Relaxed surfaces of TaZrAlO6 (P321)

Miller indices refer to the conventional cell with roughly a = 8.6 Å, c = 4.7 Å. A slab's termination, or an adsorbate's site, needn't be the most stable one. Unless it was free, the lattice is the bulk crystal's, which may come from another functional.

A (11-21) slab (12 Al, 72 O, 12 Ta and 12 Zr atoms), relaxed in r2SCAN with the first 43 atoms held:
108
Lattice="9.7118 0 0 -1.5364 9.5895 0 0 0 27.3621" pbc="T T F"
Al 7.053 0.678 11.421
Al -0.414 7.109 11.467
O 2.56 1.981 11.622
O 8.805 5.254 11.697
O 4.933 8.491 11.745
Ta 7.195 4.233 11.854
Ta 3.041 7.774 11.854
O 1.329 6.724 12.112
O 8.766 0.257 12.212
Ta 0.828 0.972 12.193
O 5.221 3.676 12.221
Zr 4.411 1.858 12.357
Zr 1.137 4.649 12.357
O 6.181 5.824 12.738
Zr 6.624 7.769 12.756
O 2.446 9.309 12.827
O 0.291 2.801 12.877
Al 4.426 5.192 13.013
O 6.366 1.15 13.166
O -1.07 7.432 13.218
O 2.804 4.311 13.4
O 3.764 6.863 13.583
O 7.604 3.754 13.779
O 1.582 0.489 13.883
O 3.758 1.948 14.349
O 0.128 5.101 14.295
O 6.026 8.494 14.516
Al 3.336 0.115 14.606
Al -0.446 3.274 14.56
O 4.773 4.577 14.762
O 1.306 7.85 14.837
O 8.682 1.498 14.885
Ta 6.791 0.78 14.994
Ta -0.304 6.829 14.994
Ta 3.041 3.568 15.332
O 3.542 9.32 15.252
O 1.267 2.853 15.351
O 7.434 6.272 15.361
Zr 6.624 4.454 15.497
Zr 3.35 7.245 15.497
Zr 0.661 0.776 15.895
O -1.318 8.42 15.878
O 6.195 2.315 15.967
O 1.735 8.118 7.685
O 5.348 4.832 7.77
O 5.307 0.335 7.859
O 7.339 6.53 8.14
O 2.447 5.537 8.218
O 0.983 3.028 8.366
Al 3.323 8.317 8.399
O -1.434 9.074 8.387
O 6.657 2.682 8.472
Al 6.946 4.787 8.48
O 8.632 4.244 8.58
Ta 0.799 4.97 8.849
O 4.861 7.475 8.76
Ta 5.033 1.817 8.909
O 2.971 1.023 9.029
Zr 0.527 8.787 9.029
Zr 8.699 2.135 9.138
Ta 6.838 8.019 9.085
Zr 4.249 5.34 9.245
O 3.793 3.269 9.433
O 7.726 0.346 9.675
O 0.194 6.629 9.68
Al 2.119 2.45 9.761
O 2.63 8.272 10.08
O 6.358 4.879 10.188
O 0.504 1.693 10.345
O 1.516 4.233 10.433
O 5.426 1.212 10.649
O 7.497 7.5 10.762
O 7.709 2.552 11.038
O -0.031 8.939 11.167
O 3.811 5.927 11.297
O 2.548 5.438 16.006
Al 6.713 7.797 16.178
O 2.731 0.485 16.328
O 8.577 3.72 16.341
O 5.043 6.886 16.533
O 6.002 9.427 16.768
O 0.123 6.432 16.88
O 3.679 3.007 17.041
O 6.001 4.512 17.536
O 2.426 7.753 17.451
O 0.14 1.448 17.621
Al 1.799 5.916 17.741
O 1.214 4.174 17.863
O 7.044 7.141 17.92
Al 5.638 2.703 18.003
Ta 1.917 9.519 17.963
O 5.154 0.769 18.238
Ta 9.1 3.406 18.257
Ta 5.234 6.225 18.298
O 3.491 5.48 18.495
O 7.365 2.226 18.565
O 0.109 8.863 18.624
Zr 7.354 0.092 18.741
Zr -0.674 6.903 18.699
Zr 2.793 3.337 18.983
O 8.424 4.914 19.062
Al 0.778 0.874 19.22
O 2.633 1.302 19.165
O 1.038 6.371 19.316
O 4.957 7.818 19.28
O 4.66 3.213 19.441
O 0.531 2.625 19.724
O 7.48 9.587 19.734

A (10-10) slab (6 Al, 36 O, 6 Ta and 6 Zr atoms), relaxed in r2SCAN with the first 22 atoms held:
54
Lattice="4.636 0 0 0 8.5339 0 0 0 29.1184" pbc="T T F"
O 3.402 7.191 11.717
O 3.405 4.359 11.776
O 1.231 0.092 12.464
O 1.234 2.924 12.524
O 1.234 5.656 12.603
Ta 0 1.576 13.086
Al 2.352 4.267 13.352
Zr 2.318 7.292 13.665
O 3.405 2.856 14.06
O 3.63 0.151 14.228
O 3.405 5.586 14.22
O 1.006 1.299 14.891
O 1.234 4.221 14.929
O 1.006 7.083 15.153
Al 0 0 15.816
Zr 2.318 2.484 15.816
Ta 0 5.383 15.816
O 3.63 7.083 16.478
O 3.63 1.299 16.741
O 3.402 4.221 16.702
O 1.006 0.151 17.403
O 1.231 5.586 17.412
O 1.04 5.439 7.592
O 1.019 8.375 7.58
O 0.804 2.692 7.674
Zr 2.117 6.787 8.387
Al 0.103 4.194 8.466
Ta 0.182 1.171 8.565
O 3.516 2.838 9.01
O 3.324 0.009 9.224
O 3.615 5.572 9.273
O 1.246 1.312 10.114
O 0.945 4.334 10.094
O 1.234 7.093 10.18
Zr 2.391 3.055 10.585
Al 2.357 8.518 10.873
Ta 4.617 5.826 11.128
O 3.422 1.392 11.616
O 1.235 2.88 17.566
Zr 2.322 7.296 18.003
Al 2.302 4.266 18.279
Ta 0.064 1.563 18.523
O 3.503 5.655 18.945
O 3.382 2.895 19.075
O 3.467 0.062 19.192
O 1.456 4.387 19.943
O 1.455 7.145 20.048
O 1.016 1.667 20.064
Ta 0.008 5.692 20.42
Al 2.767 8.184 20.835
Zr 2.587 2.867 20.963
O 3.974 4.247 21.501
O 3.817 6.956 21.51
O 2.889 1.131 21.747

A (12-31) slab (15 Al, 90 O, 15 Ta and 15 Zr atoms), relaxed in r2SCAN with the first 52 atoms held:
135
Lattice="9.7118 0 0 -0.6766 12.5833 0 0 0 28.0323" pbc="T T F"
O 1.98 0.074 11.71
Zr 8.575 5.905 11.874
Al 2.627 1.874 11.993
O 3.283 3.642 12.204
O -0.128 7.868 12.203
O 6.231 12.077 12.285
O 4.381 1.176 12.411
Al 5.286 6.594 12.374
O 7.208 9.604 12.389
O 0.907 5.285 12.519
Ta 8.883 2.303 12.632
Zr 5.301 3.202 12.57
Al 7.945 11.314 12.755
O 3.531 6.359 13.023
Ta 4.457 12.103 12.999
O 9.308 0.502 13.116
O 5.899 5.005 13.182
O 2.278 9.005 13.304
O -0.105 10.565 13.283
O 6.992 2.239 13.355
O 2.205 1.733 13.837
Ta 0.304 8.674 13.883
O 4.695 10.221 13.863
Zr 0.875 12.323 13.874
O 8.383 5.791 13.96
O 5.948 7.268 14.006
O 2.726 11.597 14.043
O 9.479 3.371 14.102
Zr 6.362 9.202 14.267
Al 0.414 5.171 14.385
O 1.07 6.939 14.597
O 7.371 11.165 14.596
O 4.695 2.79 14.678
O 5.672 0.317 14.782
O 2.168 4.473 14.804
Al 3.073 9.891 14.767
O 8.406 8.582 14.912
Ta 6.67 5.6 15.024
Zr 3.088 6.499 14.963
Al 6.408 2.028 15.148
Ta 2.921 2.816 15.392
O 1.318 9.656 15.415
O 7.095 3.799 15.508
O 3.686 8.302 15.575
O 8.07 1.278 15.676
O 4.779 5.536 15.747
O 0.065 12.302 15.697
O -0.008 5.03 16.23
O 3.158 0.935 16.256
Zr 9.051 3.037 16.266
Ta 7.803 11.971 16.276
O 6.17 9.088 16.353
O 0.855 5.565 7.419
O 4.579 2.374 7.616
O 1.879 3.067 7.741
Al 2.381 4.725 8.014
O 3.941 5.474 7.975
O 7.357 5.369 8.276
Ta 9.181 5.205 8.57
O 7.005 1.665 8.86
O 9.114 3.399 9.107
Zr 5.456 5.945 9.086
O 5.845 7.815 9.097
O 2.053 11.874 9.139
O 0.286 0.406 9.198
Ta 4.968 1.833 9.198
Zr 1.25 2.229 9.333
O 4.725 12.515 9.437
O 3.58 9.508 9.523
Al 3.594 11.21 9.691
O 1.941 4.631 9.806
O 6.323 10.511 9.759
O 8.448 8.661 9.909
Al 7.588 2.901 10.028
O -0.253 6.353 10.01
Zr 6.899 12.453 9.964
O 3.182 1.951 10.135
Ta 0.608 11.638 10.315
O 5.798 3.266 10.413
Al 0.341 8.143 10.51
Ta 6.704 8.854 10.512
O 1.052 9.779 10.591
O 4.444 5.736 10.849
O 2.022 7.27 10.797
O 8.022 1.525 11.049
O 8.454 11.502 10.988
O 6.878 6.707 11.309
Zr 3.172 8.957 11.346
O 0.859 2.435 11.501
O 8.168 3.967 11.458
Ta 2.516 5.401 11.469
O 3.635 11.106 11.514
O 5.025 8.297 11.698
O 1.18 2.335 16.393
O 3.698 10.612 16.429
O 7.348 6.634 16.475
Zr 4.21 12.54 16.647
Al 7.877 8.535 16.901
O 2.501 6.122 17.047
O 5.737 1.936 17.103
O 8.621 10.275 17.07
Al 1.433 0.655 17.173
O 3.322 3.607 17.165
Zr 1.044 9.88 17.345
O 6.223 11.859 17.304
O 0.092 7.931 17.404
Al 4.202 5.336 17.507
Ta 4.428 8.86 17.495
O 5.921 4.618 17.625
Ta 0.656 6.13 17.639
O 9.406 0.441 17.773
O 4.828 7.026 18.032
O 2.599 8.9 18.117
O 1.526 11.758 18.112
O 8.546 3.067 18.15
Zr 6.802 6.297 18.607
O 7.428 8.087 18.584
Ta 5.699 3.081 18.791
O 8.819 5.702 18.812
O 4.243 12.248 18.826
O 1.767 1.506 18.865
O 5.205 9.818 18.866
Al 5.857 11.432 19.044
Zr 2.512 3.441 19.061
O 1.367 5.025 19.064
O 4.149 4.558 19.27
Ta 3.227 0.281 19.515
Zr 8.683 1.22 19.541
O 4.11 2.102 19.636
Al 8.599 4.098 19.628
O 6.809 1.872 19.665
O 6.874 4.472 19.886
O 7.157 12.051 19.983
O 9.427 2.851 20.528
O 2.209 12.292 21.104

A (11-20) slab (9 Al, 54 O, 9 Ta and 9 Zr atoms), relaxed in r2SCAN with the first 36 atoms held:
81
Lattice="4.636 0 0 0 14.7811 0 0 0 27.9983" pbc="T T F"
O 1.006 1.588 11.767
O 3.405 3.351 11.826
O 1.231 11.43 11.826
O 3.63 13.193 11.767
Al 0 0 11.918
Al 2.352 4.927 11.918
Al 2.284 9.854 11.918
O 1.234 6.504 11.964
O 3.402 8.277 11.964
Zr 2.318 2.151 13.16
Zr 2.318 12.63 13.16
O 1.234 4.099 13.261
O 3.405 5.635 13.329
O 1.231 9.146 13.329
O 3.402 10.682 13.261
O 3.63 0.663 13.369
O 1.006 14.118 13.369
Zr 2.318 7.391 13.702
Ta 0 4.661 14.61
Ta 0 10.12 14.61
O 3.402 3.212 14.797
O 1.234 11.569 14.797
O 1.231 1.596 14.867
O 1.006 6.466 14.886
O 3.63 8.316 14.886
O 3.405 13.185 14.867
Ta 0 0 15.07
O 3.63 5.803 16.034
O 1.006 8.978 16.034
O 1.231 4.039 16.093
O 3.405 10.742 16.093
O 3.402 0.886 16.231
Al 2.284 2.464 16.185
Al 0 7.391 16.185
Al 2.352 12.318 16.185
O 1.234 13.895 16.231
O 3.525 6.128 7.434
O 1.111 8.653 7.434
Al 0 7.391 7.911
Zr 2.587 5.197 8.88
Zr 2.049 9.584 8.88
O 3.589 3.443 8.954
O 1.047 11.338 8.954
O 1.092 1.576 9.062
O 0.969 6.531 9.149
O 3.667 8.25 9.149
O 3.544 13.205 9.062
Zr 2.318 0 9.536
Ta 0.085 2.704 10.284
Ta 4.551 12.077 10.284
O 1.308 4.151 10.471
O 3.328 10.63 10.471
O 3.392 5.841 10.59
O 1.244 8.94 10.59
O 3.584 0.928 10.652
O 1.052 13.853 10.652
Ta 0 7.391 10.825
Zr 2.242 5.291 17.35
Zr 2.394 9.49 17.35
O 3.383 3.373 17.458
O 1.253 11.408 17.458
O 0.975 6.738 17.642
O 3.661 8.044 17.642
O 1.247 1.757 17.686
O 3.389 13.024 17.686
Zr 2.318 0 18.059
Ta 4.398 2.766 18.865
Ta 0.238 12.016 18.865
O 1.22 4.13 18.976
O 3.416 10.652 18.976
O 3.309 5.924 19.1
O 1.327 8.857 19.1
O 3.642 1.061 19.171
O 0.994 13.72 19.171
Ta 0 7.391 19.446
Al 2.262 4.941 20.153
Al 2.374 9.84 20.153
O 3.47 3.614 20.326
O 1.166 11.167 20.326
O 1.081 6.286 20.548
O 3.555 8.495 20.548

A (01-12) slab (15 Al, 90 O, 15 Ta and 15 Zr atoms), relaxed in r2SCAN:
135
Lattice="8.5339 0 0 0 15.4911 0 0 0 25.9548" pbc="T T F"
O 1.758 8.74 6.879
O 6.553 1.365 7.147
O 0.229 15.236 7.344
O 5.693 7.595 7.741
O 3.45 15.431 7.735
O 8.404 6.986 7.912
O 5.685 13.588 8.106
Zr 6.745 2.989 8.188
Zr 7.08 15.266 8.282
Zr 1.748 0.204 8.516
O 5.859 4.973 8.533
Ta 1.202 8.388 8.463
O 7.882 12.384 8.549
O 3.124 12.765 8.465
O 8.488 3.996 8.625
Al 4.64 8.564 8.744
O 2.839 4.342 8.766
O 4.599 10.346 8.769
Ta 6.852 6.678 8.947
Al 4.112 14.246 8.882
Ta 6.144 11.936 9.049
O 1.269 10.24 9.163
O 4.955 2.671 9.302
O 2.967 7.943 9.289
O 7.13 10.223 9.351
O 1.412 1.941 9.528
Al 4.433 4.378 9.474
O 7.242 1.634 9.553
Zr 2.983 11.366 9.698
O 5.312 15.397 9.774
Ta 1.402 3.932 9.853
Al 0.035 11.382 9.998
O 0.131 15.084 10.039
O 5.573 7.887 10.118
O 8.227 7.87 10.121
O 2.75 14.724 10.126
O 4.683 12.547 10.45
O 1.371 5.772 10.694
O 1.349 12.469 10.675
Al 0.03 1.337 10.769
O 4.211 5.483 10.837
O 7.245 5.664 10.762
O 7.064 12.347 10.782
Ta 5.415 1.451 10.86
Zr 6.864 9.183 11.089
O 0.113 3.117 11.348
Zr 2.997 7.026 11.29
O 2.818 3.409 11.475
Ta 1.481 14.226 11.49
O 5.547 3.36 11.633
Al 0.011 6.765 11.607
O 0.036 10.308 11.596
O 2.838 10.172 11.725
O 5.473 10.393 11.791
O 7.009 1.01 11.876
O 1.221 0.717 11.989
O 4.088 0.972 12.114
O 1.354 7.933 12.22
Ta 5.71 12.449 12.213
Zr 7.265 4.244 12.282
Al 4.132 4.423 12.393
O 7.126 7.725 12.523
O 4.291 7.943 12.572
O 0.013 14.011 12.845
O 2.834 14.045 12.847
O 5.543 14.234 12.772
Zr 2.3 2.095 12.982
Ta 1.331 9.84 12.982
Al 4.172 9.841 12.98
O 2.834 5.636 13.118
O 0.013 5.67 13.119
O 5.544 5.448 13.191
O 4.291 11.738 13.389
O 7.124 11.955 13.439
Al 4.132 15.258 13.571
Ta 5.709 7.233 13.749
O 1.353 11.748 13.745
Zr 7.265 15.438 13.681
O 4.088 3.218 13.85
O 1.222 3.473 13.976
O 7.008 3.181 14.088
O 5.48 9.292 14.16
O 2.841 9.51 14.24
O 5.546 0.83 14.33
O 0.036 9.373 14.37
Al 0.011 12.916 14.357
O 2.818 0.781 14.49
Ta 1.481 5.455 14.474
O 0.113 1.073 14.616
Zr 2.998 12.655 14.672
Zr 6.865 10.499 14.877
Ta 5.414 2.739 15.104
O 4.211 14.198 15.127
Al 0.029 2.852 15.194
O 7.062 7.334 15.181
O 7.245 14.017 15.202
O 1.348 7.212 15.291
O 1.371 13.909 15.271
O 4.682 7.144 15.508
O 2.747 4.956 15.841
O 5.572 11.796 15.846
O 8.227 11.812 15.843
O 0.129 4.596 15.926
Al 0.033 8.298 15.968
Ta 1.401 0.257 16.111
O 5.309 4.283 16.191
Zr 2.981 8.316 16.265
O 1.41 2.248 16.437
O 7.24 2.555 16.41
Al 4.432 15.302 16.491
O 7.127 9.457 16.613
O 4.954 1.519 16.662
O 2.967 11.738 16.675
O 1.266 9.442 16.802
Ta 6.14 7.744 16.913
Ta 6.851 13.005 17.017
Al 4.109 5.431 17.088
O 4.598 9.337 17.193
Al 4.639 11.118 17.22
O 2.838 15.338 17.199
O 8.486 0.193 17.338
Zr 1.745 3.984 17.449
O 7.878 7.295 17.414
O 5.858 14.708 17.431
O 3.129 6.918 17.498
Ta 1.203 11.294 17.502
Zr 7.081 4.417 17.679
Zr 6.744 1.202 17.776
O 5.683 6.092 17.856
O 8.404 12.696 18.052
O 3.446 4.249 18.234
O 5.693 12.086 18.223
O 0.228 4.445 18.621
O 6.553 2.826 18.816
O 1.759 10.943 19.086

A (10-10) slab (6 Al, 36 O, 6 Ta and 6 Zr atoms), relaxed in r2SCAN:
54
Lattice="4.636 0 0 0 8.5339 0 0 0 29.0931" pbc="T T F"
O 1.809 1.411 7.432
O 0.986 4.41 7.454
O 1.075 7.248 7.623
Ta 0.116 5.854 8.308
Al 2.169 8.529 8.4
Zr 2.11 3.003 8.47
O 3.258 7.108 8.937
O 3.536 4.365 9.208
O 3.438 1.29 9.303
O 0.961 5.614 9.971
O 1.211 8.5 9.986
O 0.987 2.832 10.115
Ta 4.572 1.153 10.805
Al 4.551 4.218 10.82
Zr 2.364 6.829 10.883
O 3.641 2.802 11.568
O 3.609 5.557 11.74
O 3.399 8.464 11.743
O 0.979 4.41 12.404
O 1.249 1.318 12.465
O 1.228 7.111 12.591
Zr 2.262 3.004 13.006
Al 2.268 0.002 13.328
Ta 4.634 5.809 13.576
O 3.405 1.372 14.085
O 3.401 7.179 14.129
O 3.407 4.348 14.19
O 1.229 0.081 14.903
O 1.235 2.912 14.964
O 1.231 5.639 15.008
Ta 0.002 1.542 15.517
Al 2.368 4.269 15.765
Zr 2.374 7.271 16.087
O 3.408 2.844 16.502
O 3.387 5.585 16.628
O 3.657 0.143 16.69
O 1.027 1.29 17.353
O 1.237 4.197 17.351
O 0.995 7.069 17.525
Zr 2.272 2.562 18.21
Ta 0.063 5.42 18.288
Al 0.085 8.484 18.273
O 3.649 7.099 18.978
O 3.675 1.347 19.122
O 3.425 4.233 19.107
O 1.198 5.557 19.79
O 1.1 0.098 19.885
O 1.378 2.841 20.156
Zr 2.526 7.27 20.623
Al 2.467 4.262 20.693
Ta 4.52 1.587 20.785
O 3.561 2.981 21.47
O 3.65 0.143 21.639
O 2.827 5.678 21.661

A (21-30) slab (12 Al, 72 O, 12 Ta and 12 Zr atoms), relaxed in r2SCAN with the first 41 atoms held:
108
Lattice="4.636 0 0 0 22.5786 0 0 0 26.0481" pbc="T T F"
Ta 0 16.723 11.043
O 3.405 7.413 11.062
Zr 2.318 9.207 11.097
O 3.405 15.117 11.146
O 1.234 5.891 11.286
O 1.231 20.883 11.285
O 1.234 13.517 11.382
Ta 0 12.059 11.472
Zr 2.318 3.96 11.555
Al 2.284 19.353 11.673
O 3.63 2.538 12.041
O 3.402 17.813 12.016
O 3.63 10.339 12.085
O 1.006 1.236 12.292
O 1.006 8.523 12.434
O 1.234 16.072 12.352
Zr 2.318 22.314 12.368
Ta 0 6.699 12.504
Al 2.352 14.515 12.604
O 3.405 12.95 12.812
O 3.402 20.42 12.835
O 3.402 5.311 12.961
O 1.006 11.207 13.087
O 1.231 18.924 13.192
O 1.231 3.737 13.336
Al 0 9.677 13.535
O 3.63 8.089 13.687
Ta 0 2.208 13.837
O 3.405 0.603 13.939
O 3.405 15.477 13.856
Zr 2.318 17.271 13.89
O 1.231 6.368 14.079
O 1.234 13.955 14.08
O 1.234 21.581 14.175
Zr 2.318 12.023 14.348
Ta 0 20.122 14.266
Al 2.284 4.838 14.467
O 3.402 3.298 14.81
O 3.63 10.601 14.835
O 3.63 18.403 14.878
O 1.006 9.3 15.085
O 1.056 17.333 7.367
O 1 2.62 7.627
O 0.841 9.744 7.57
O 3.504 14.893 7.955
Al 4.598 16.195 8.148
O 3.494 7.161 8.248
O 3.562 22.113 8.25
O 1.59 12.617 8.318
Zr 2.317 1.052 8.377
O 1.059 20.228 8.487
O 1.241 5.33 8.607
Al 1.716 10.957 8.637
Ta 4.501 8.64 8.683
Zr 1.96 18.355 8.739
Ta 0.186 3.877 8.802
O 3.123 9.861 9.163
O 3.683 17.358 9.183
O 3.512 2.246 9.343
Zr 2.418 14.081 9.367
O 1.025 15.756 9.526
Al 2.397 6.415 9.622
O 1.048 0.471 9.688
O 1.288 7.894 9.665
Ta 4.594 21.138 9.671
O 3.37 4.831 9.899
O 3.569 12.47 10.055
O 3.327 19.864 10.125
O 0.978 3.097 10.323
O 0.973 10.593 10.258
O 1.219 18.276 10.582
Al 4.587 1.531 10.777
O 3.621 0.017 10.919
Zr 2.276 7.859 15.083
O 1.149 1.54 15.23
O 0.991 16.638 15.224
Al 2.326 0.023 15.329
Ta 0.006 14.772 15.288
O 3.362 5.947 15.564
O 3.539 21.148 15.623
O 3.433 13.344 15.743
O 1.223 4.399 16.063
O 0.965 19.318 16.067
O 1.35 11.741 16.282
O 3.575 16.104 16.395
O 3.308 1.099 16.522
Al 0.03 17.635 16.534
O 3.334 8.68 16.669
Ta 0.052 10.302 16.735
Zr 2.185 2.859 16.845
O 1.192 14.409 16.773
O 1.409 21.895 16.777
O 1.188 6.937 16.944
Ta 4.333 5.694 17.098
Zr 2.602 20.006 17.06
Al 2.492 12.875 17.274
Ta 0.013 0.246 17.537
O 3.57 11.41 17.644
O 3.394 18.431 17.63
O 3.635 3.983 17.665
Al 2.239 8.028 17.906
Zr 2.33 15.745 17.894
O 1.082 9.368 18.048
O 0.87 16.995 18.005
O 0.995 1.744 18.159
O 3.398 6.707 18.379
O 3.728 21.535 18.441
O 2.774 13.97 18.622

A (01-11) slab (9 Al, 54 O, 9 Ta and 9 Zr atoms), relaxed in r2SCAN with the first 32 atoms held:
81
Lattice="8.5339 0 0 -4.2669 8.7243 0 0 0 26.8531" pbc="T T F"
O 1.299 5.176 11.288
O -1.451 4.954 11.427
O 0.092 0.278 11.527
O 2.924 0.331 11.499
O 5.656 0.398 11.456
Zr 7.292 1.873 11.811
Al 4.267 1.626 12.005
O 5.586 2.921 12.437
O 2.856 2.786 12.522
O 0.151 3.048 12.623
Al 0 4.927 12.631
Ta 5.383 4.927 12.631
O 0.151 6.806 12.639
O 2.856 7.068 12.741
O -2.948 6.933 12.826
Al 4.267 8.228 13.257
Zr -1.242 7.981 13.452
O 4.359 0.851 13.735
O 1.389 0.732 13.806
O 7.191 0.799 13.764
O -1.451 4.9 13.835
O 1.299 4.678 13.975
Ta 1.576 2.615 14.082
O 4.221 4.832 14.148
Zr 2.484 6.159 14.595
O 4.221 7.486 15.042
Ta 5.843 0.978 15.108
O 1.299 7.64 15.215
O 2.924 2.794 15.426
O 5.656 2.862 15.384
O -1.451 7.418 15.355
O 0.092 2.742 15.455
O 6.892 2.711 7.497
O 3.816 6.644 7.593
Zr 2.832 8.123 8.207
O 5.423 0.792 8.342
O 2.71 0.454 8.739
O -0.058 0.712 8.655
Ta 5.458 2.904 8.662
O 0.15 4.356 8.732
O 5.903 4.832 8.691
Al -0.224 2.608 8.752
O 3.619 4.025 8.784
Al 4.37 5.769 9.157
Al 4.224 0.372 9.569
Zr -0.995 5.627 9.619
O -2.909 7.068 9.742
O 0.214 7.333 9.788
O 6.887 2.612 9.945
O 2.878 6.999 9.882
O 1.164 2.306 9.991
Ta 1.468 0.205 10.104
O 4.244 2.114 10.22
Zr 2.575 3.66 10.583
O 4.262 5.012 11.036
Ta 1.613 7.171 11.358
Zr -1.361 4.312 15.87
Al 4.256 3.979 15.982
O 4.319 0.632 16.446
O 2.853 5.216 16.446
O 5.53 5.36 16.417
O 7.037 0.793 16.539
Al -0.059 7.515 16.626
O 0.042 5.509 16.727
Ta -3.09 7.413 16.706
O 1.134 0.699 16.985
Al -0.167 1.906 17.031
Zr 2.999 1.562 17.644
O 4.292 3.214 17.622
O -1.361 3.129 17.661
O -1.515 7.623 17.741
Ta 1.579 5.008 17.842
O 1.279 7.228 17.82
O 1.35 3.135 17.923
O 4.243 7.244 18.146
Ta 5.682 2.438 18.955
Zr 2.621 7.69 19.093
O 4.07 1.313 19.238
O 6.833 0.892 19.444
O 2.233 5.599 19.46
O 5.735 3.54 20.271
